Relaxed structures: Fddd Ag2SeO4(001) on Fddd Ag2SO4(001)

1 cell of Ag2SeO4(001) on 1 of Ag2SO4(001), with [100] along [100]; the film is strained by −2.3% and −3.1% in the plane and +3.2% along its normal. The learned potential PET-MAD placed the film on the substrate, for up to three pairs of terminations. DFT then relaxed up to 6 Å on each side of the interface, with the rest of the substrate held and the rest of the film rigid, and the same atoms of each slab alone.

The interface (26 Ag, 52 O, 6 S and 7 Se atoms), relaxed in r2SCAN+rVV10:
91
Lattice="5.7743 0 0 -2.8872 5.0776 0 0 0 56" pbc="T T F"
O 2.289 1.649 7.384
O 0.593 3.422 7.386
S 1.444 2.54 8.214
Ag 4.267 0.809 8.314
Ag -1.372 4.308 8.308
O 0.576 1.674 9.089
O 2.321 3.407 9.076
O 3.74 0.867 10.676
O -0.854 4.212 10.675
S 2.887 0 11.529
Ag 0.043 1.814 11.46
Ag 2.838 3.274 11.452
O 2.043 0.868 12.389
O 0.844 4.21 12.389
O -0.6 1.671 13.827
O 3.487 3.407 13.827
Ag 1.444 0.698 14.685
S -1.444 2.539 14.685
Ag 1.444 4.38 14.685
O 3.487 1.671 15.543
O -0.6 3.407 15.543
O 0.844 0.868 16.981
O 2.043 4.21 16.981
S 0 0 17.839
Ag 2.887 1.841 17.839
Ag 0 3.237 17.839
O 4.93 0.868 18.697
O -2.043 4.21 18.697
O 2.276 1.659 20.153
O 0.61 3.427 20.15
Ag 4.323 0.704 21.026
S 1.444 2.545 21.012
Ag -1.431 4.386 21.026
O 0.58 1.694 21.874
O 2.308 3.4 21.87
O 3.763 0.847 23.356
O -0.888 4.256 23.362
S 2.88 0.017 24.223
Ag 0.01 1.851 24.195
Ag 2.854 3.263 24.194
O 2.067 0.921 25.08
O 0.804 4.198 25.09
O -0.482 1.624 26.512
O 3.362 3.501 26.506
Ag 1.456 0.754 27.465
Se -1.447 2.566 27.474
Ag 1.431 4.378 27.47
O 3.447 1.55 28.442
O -0.568 3.587 28.436
O 0.883 1.039 29.827
O 1.985 4.104 29.834
Se -0.009 0.036 30.798
Ag 2.879 1.841 30.791
Ag -0.014 3.307 30.793
O 4.824 0.986 31.771
O -1.954 4.167 31.774
O 2.379 1.628 33.141
O 0.496 3.526 33.146
Ag 4.325 0.772 34.127
Se 1.439 2.576 34.127
Ag -1.448 4.384 34.127
O 0.502 1.622 35.109
O 2.377 3.529 35.109
O 3.817 0.988 36.478
O -0.945 4.159 36.479
Se 2.879 0.036 37.461
Ag -0.009 1.843 37.46
Ag 2.879 3.308 37.462
O 1.937 0.986 38.442
O 0.933 4.167 38.446
O -0.508 1.628 39.813
O 3.383 3.526 39.818
Ag 1.438 0.772 40.798
Se -1.448 2.576 40.798
Ag 1.439 4.384 40.798
O 3.389 1.622 41.781
O -0.51 3.529 41.78
O 0.93 0.988 43.149
O 1.942 4.159 43.15
Se -0.008 0.036 44.115
Ag 2.805 1.823 44.234
Ag 0.061 3.322 44.224
O 4.859 1.054 45.061
O -1.989 4.097 45.064
O 0.636 3.678 46.641
O 2.252 1.474 46.658
Ag 4.418 0.812 47.437
Ag -1.518 4.328 47.436
Se 1.441 2.581 47.624
O 2.514 3.423 48.546
O 0.358 1.759 48.552

The strained slab of Fddd Ag2SeO4(001) alone (14 Ag, 28 O and 7 Se atoms), relaxed in r2SCAN+rVV10:
49
Lattice="5.7743 0 0 -2.8872 5.0776 0 0 0 35.84" pbc="T T F"
O 3.242 3.377 6.849
O -0.366 1.743 6.856
Se -1.447 2.568 7.781
Ag 1.369 0.831 7.964
Ag 1.525 4.316 7.964
O -0.649 3.684 8.744
O 3.535 1.462 8.759
O 0.883 1.061 10.313
O 1.983 4.088 10.318
Ag 2.934 1.828 11.171
Ag -0.073 3.328 11.168
Se -0.011 0.038 11.267
O 4.822 0.989 12.229
O -1.956 4.169 12.232
O 2.377 1.63 13.6
O 0.494 3.528 13.604
Ag 4.324 0.774 14.585
Se 1.437 2.578 14.585
Ag -1.45 4.386 14.585
O 0.5 1.624 15.567
O 2.375 3.531 15.567
O 3.816 0.991 16.936
O -0.947 4.162 16.937
Se 2.877 0.039 17.919
Ag -0.011 1.845 17.918
Ag 2.877 3.31 17.92
O 1.935 0.989 18.9
O 0.932 4.169 18.904
O -0.51 1.63 20.271
O 3.381 3.528 20.276
Ag 1.437 0.774 21.256
Se -1.45 2.578 21.256
Ag 1.438 4.386 21.257
O 3.388 1.624 22.239
O -0.512 3.531 22.238
O 0.929 0.991 23.608
O 1.94 4.162 23.608
Se -0.01 0.038 24.573
Ag 2.803 1.825 24.692
Ag 0.059 3.324 24.682
O 4.857 1.056 25.52
O -1.991 4.1 25.523
O 2.25 1.477 27.116
O 0.635 3.681 27.099
Ag 4.417 0.815 27.896
Ag -1.52 4.331 27.895
Se 1.439 2.584 28.082
O 0.356 1.761 29.01
O 2.513 3.425 29.004
